Relaxed crystal structures

PrNbO4 (C2/c), relaxed in HSE06:
{"group": "C2/c", "cell": {"a": 7.358, "b": 11.465, "c": 5.221, "beta": 131.98}, "sites": [["Pr", "4e", 0, 0.1282, 0.25], ["Nb", "4e", 0, 0.609, 0.25], ["O", "8f", 0.15, 0.2943, 0.6581], ["O", "8f", 0.2417, 0.4656, 0.1777]]}

YNbO4 (C2/c), relaxed in HSE06:
{"group": "C2/c", "cell": {"a": 7.04, "b": 10.975, "c": 5.07, "beta": 131.48}, "sites": [["Y", "4e", 0, 0.1289, 0.25], ["Nb", "4e", 0, 0.6062, 0.25], ["O", "8f", 0.1581, 0.291, 0.6601], ["O", "8f", 0.246, 0.4675, 0.2027]]}

NaNbWO6 (Imma), relaxed in HSE06:
{"group": "Imma", "cell": {"a": 7.291, "b": 7.29, "c": 10.316}, "sites": [["Na", "4a", 0, 0, 0], ["Nb", "4c", 0.25, 0.25, 0.25], ["W", "4b", 0, 0, 0.5], ["O", "4e", 0, 0.25, 0.1793], ["O", "4e", 0, 0.25, 0.5551], ["O", "16j", 0.1847, 0.0619, 0.3786]]}

MgNb2O6 (P-421m), relaxed in HSE06:
{"group": "P-42_1m", "cell": {"a": 4.71, "c": 9.303}, "sites": [["Mg", "2c", 0, 0.5, 0.0841], ["Nb", "2c", 0, 0.5, 0.4127], ["Nb", "2c", 0, 0.5, 0.7691], ["O", "4e", 0.1982, 0.6982, 0.5779], ["O", "4e", 0.1966, 0.6966, 0.9035], ["O", "4e", 0.2012, 0.7012, 0.2667]]}
